Relaxed structures: Cs2YAsSe

A uniaxial stress strained Cs2YAsSe along [11-20]. Positive strain is tensile. Indices refer to the conventional cell of the ordered crystal (P-6m2). The atoms and the rest of the lattice relaxed, so that the only stress is the imposed one.

Cs2YAsSe (P-6m2), unstable to distortion according to a learned potential, relaxed in PBEsol (VASP):
{"group": "P-6m2", "cell": {"a": 4.728, "c": 11.008}, "sites": [["As", "1f", "2/3", "1/3", 0.5], ["Cs", "2h", "1/3", "2/3", 0.1791], ["Se", "1e", "2/3", "1/3", 0], ["Y", "1b", 0, 0, 0.5]]}

Cs2YAsSe (P-6m2), +0.8% uniaxial strain along [11-20], relaxed in PBEsol (VASP):
{"group": "Amm2", "cell": {"a": 11.001, "b": 4.766, "c": 8.127}, "sites": [["As", "2b", 0.5, 0, 0.6635], ["Cs", "4c", 0.1792, 0, 0.3339], ["Se", "2a", 0, 0, 0.6695], ["Y", "2b", 0.5, 0, 0.9993]]}

Cs2YAsSe (P-6m2), +1.6% uniaxial strain along [11-20], relaxed in PBEsol (VASP):
{"group": "Amm2", "cell": {"a": 10.993, "b": 4.804, "c": 8.063}, "sites": [["As", "2b", 0.5, 0, 0.6602], ["Cs", "4c", 0.1792, 0, 0.3344], ["Se", "2a", 0, 0, 0.6724], ["Y", "2b", 0.5, 0, 0.9985]]}

Cs2YAsSe (P-6m2), +2.4% uniaxial strain along [11-20], relaxed in PBEsol (VASP) (doubtful):
{"group": "Amm2", "cell": {"a": 10.988, "b": 4.842, "c": 7.994}, "sites": [["As", "2b", 0.5, 0, 0.657], ["Cs", "4c", 0.1793, 0, 0.3348], ["Se", "2a", 0, 0, 0.6753], ["Y", "2b", 0.5, 0, 0.9981]]}

Cs2YAsSe (P-6m2), +2.4% uniaxial strain along [11-20], other dimensions held, relaxed in PBEsol (VASP):
{"group": "Amm2", "cell": {"a": 11.008, "b": 4.842, "c": 8.189}, "sites": [["As", "2b", 0.5, 0, 0.6606], ["Cs", "4c", 0.1777, 0, 0.3349], ["Se", "2a", 0, 0, 0.672], ["Y", "2b", 0.5, 0, 0.9976]]}
